Relaxed structures: R-3m Sb2Te2Se(0001) on R-3m Bi2Se3(0001)

1 cell of Sb2Te2Se(0001) on 1 of Bi2Se3(0001), with [2-1-10] along [1-210]; the film is strained by −1.2% and −1.2% in the plane and +1.5% along its normal. The learned potential PET-MAD placed the film on the substrate, for up to three pairs of terminations. DFT then relaxed up to 6 Å on each side of the interface, with the rest of the substrate held and the rest of the film rigid, and the same atoms of each slab alone.

The interface (6 Bi, 6 Sb, 12 Se and 6 Te atoms), relaxed in r2SCAN+rVV10:
30
Lattice="4.1476 0 0 -2.0738 3.5919 0 0 0 71.68" pbc="T T F"
Se 0.008 0.007 7.32
Bi 2.08 1.204 8.859
Se 0.005 2.398 10.796
Bi 0 0 12.715
Se 2.074 1.197 14.273
Se 0 2.395 17.02
Bi 0 0 18.579
Se 2.074 1.197 20.514
Bi 0 2.395 22.45
Se 0 0 24.009
Se 2.074 1.197 26.755
Bi 0 2.395 28.314
Se -2.074 3.591 30.238
Bi 2.071 1.197 32.166
Se 0 2.393 33.72
Te 0.015 0.005 36.64
Sb 2.09 1.202 38.387
Se 0.01 2.403 40.202
Sb 0.006 0.012 42.008
Te 2.079 1.208 43.764
Te 0.006 2.405 46.936
Sb 0.006 0.011 48.693
Se 2.079 1.208 50.499
Sb 0.006 2.406 52.305
Te 0.006 0.011 54.061
Te 2.08 1.208 57.233
Sb 0.006 2.406 58.99
Se 0.007 0.016 60.807
Sb 2.081 1.213 62.626
Te 0.009 2.41 64.371

The strained slab of R-3m Sb2Te2Se(0001) alone (6 Sb, 3 Se and 6 Te atoms), relaxed in r2SCAN+rVV10:
15
Lattice="4.1476 0 0 -2.0738 3.5919 0 0 0 40.96" pbc="T T F"
Te 0.018 0.008 6.608
Sb 2.09 1.207 8.353
Se 0.017 2.404 10.172
Sb 0.012 0.008 11.988
Te 2.086 1.205 13.745
Te 0.013 2.402 16.916
Sb 0.013 0.008 18.673
Se 2.086 1.205 20.48
Sb 0.012 2.403 22.285
Te 0.012 0.008 24.042
Te 2.086 1.205 27.213
Sb 0.013 2.402 28.97
Se 0.013 0.013 30.787
Sb 2.087 1.209 32.606
Te 0.016 2.406 34.352
